Relaxed structures: NaHf2N3

In NaHf2N3, every Na atom was replaced by Li, K or Cs. Each began in the structure of NaHf2N3, and the atoms and the lattice relaxed within its symmetry.

NaHf2N3 (P-3m1), relaxed in r2SCAN (VASP):
{"group": "P-3m1", "cell": {"a": 3.23, "c": 8.289}, "sites": [["Hf", "2d", "1/3", "2/3", 0.3289], ["N", "1b", 0, 0, 0.5], ["N", "2d", "1/3", "2/3", 0.7877], ["Na", "1a", 0, 0, 0]]}

NaHf2N3 (P-3m1), relaxed in PBEsol (VASP):
{"group": "P-3m1", "cell": {"a": 3.218, "c": 8.28}, "sites": [["Hf", "2d", "1/3", "2/3", 0.3302], ["N", "1b", 0, 0, 0.5], ["N", "2d", "1/3", "2/3", 0.7871], ["Na", "1a", 0, 0, 0]]}

NaHf2N3 (P-3m1), relaxed in LDA (Quantum ESPRESSO):
{"group": "P-3m1", "cell": {"a": 3.208, "c": 8.181}, "sites": [["Hf", "2d", "1/3", "2/3", 0.3288], ["N", "1b", 0, 0, 0.5], ["N", "2d", "1/3", "2/3", 0.7894], ["Na", "1a", 0, 0, 0]]}

NaHf2N3 (P-3m1), relaxed in mBEEF (VASP):
{"group": "P-3m1", "cell": {"a": 3.213, "c": 8.256}, "sites": [["Hf", "2d", "1/3", "2/3", 0.3288], ["N", "1b", 0, 0, 0.5], ["N", "2d", "1/3", "2/3", 0.7879], ["Na", "1a", 0, 0, 0]]}

LiHf2N3 (P-3m1), relaxed in PBEsol (VASP):
{"group": "P-3m1", "cell": {"a": 3.193, "c": 7.669}, "sites": [["Hf", "2d", "1/3", "2/3", 0.3163], ["Li", "1a", 0, 0, 0], ["N", "1b", 0, 0, 0.5], ["N", "2d", "1/3", "2/3", 0.8118]]}

LiHf2N3 (P-3m1), relaxed in LDA (Quantum ESPRESSO):
{"group": "P-3m1", "cell": {"a": 3.184, "c": 7.582}, "sites": [["Hf", "2d", "1/3", "2/3", 0.3149], ["Li", "1a", 0, 0, 0], ["N", "1b", 0, 0, 0.5], ["N", "2d", "1/3", "2/3", 0.814]]}

LiHf2N3 (P-3m1), relaxed in mBEEF (VASP):
{"group": "P-3m1", "cell": {"a": 3.189, "c": 7.677}, "sites": [["Hf", "2d", "1/3", "2/3", 0.3153], ["Li", "1a", 0, 0, 0], ["N", "1b", 0, 0, 0.5], ["N", "2d", "1/3", "2/3", 0.8113]]}

KHf2N3 (P-3m1), relaxed in PBEsol (VASP):
{"group": "P-3m1", "cell": {"a": 3.236, "c": 8.968}, "sites": [["Hf", "2d", "1/3", "2/3", 0.3437], ["K", "1a", 0, 0, 0], ["N", "1b", 0, 0, 0.5], ["N", "2d", "1/3", "2/3", 0.764]]}

KHf2N3 (P-3m1), relaxed in LDA (Quantum ESPRESSO):
{"group": "P-3m1", "cell": {"a": 3.223, "c": 8.868}, "sites": [["Hf", "2d", "1/3", "2/3", 0.3425], ["K", "1a", 0, 0, 0], ["N", "1b", 0, 0, 0.5], ["N", "2d", "1/3", "2/3", 0.7662]]}

KHf2N3 (P-3m1), relaxed in mBEEF (VASP):
{"group": "P-3m1", "cell": {"a": 3.239, "c": 9.061}, "sites": [["Hf", "2d", "1/3", "2/3", 0.3444], ["K", "1a", 0, 0, 0], ["N", "1b", 0, 0, 0.5], ["N", "2d", "1/3", "2/3", 0.7609]]}

CsHf2N3 (P-3m1), relaxed in r2SCAN (VASP):
{"group": "P-3m1", "cell": {"a": 3.299, "c": 9.675}, "sites": [["Cs", "1a", 0, 0, 0], ["Hf", "2d", "1/3", "2/3", 0.3545], ["N", "1b", 0, 0, 0.5], ["N", "2d", "1/3", "2/3", 0.742]]}

CsHf2N3 (P-3m1), relaxed in PBEsol (VASP):
{"group": "P-3m1", "cell": {"a": 3.278, "c": 9.567}, "sites": [["Cs", "1a", 0, 0, 0], ["Hf", "2d", "1/3", "2/3", 0.3541], ["N", "1b", 0, 0, 0.5], ["N", "2d", "1/3", "2/3", 0.7444]]}

CsHf2N3 (P-3m1), relaxed in LDA (Quantum ESPRESSO):
{"group": "P-3m1", "cell": {"a": 3.26, "c": 9.486}, "sites": [["Cs", "1a", 0, 0, 0], ["Hf", "2d", "1/3", "2/3", 0.3534], ["N", "1b", 0, 0, 0.5], ["N", "2d", "1/3", "2/3", 0.746]]}

CsHf2N3 (P-3m1), relaxed in mBEEF (VASP):
{"group": "P-3m1", "cell": {"a": 3.29, "c": 9.675}, "sites": [["Cs", "1a", 0, 0, 0], ["Hf", "2d", "1/3", "2/3", 0.3549], ["N", "1b", 0, 0, 0.5], ["N", "2d", "1/3", "2/3", 0.7408]]}
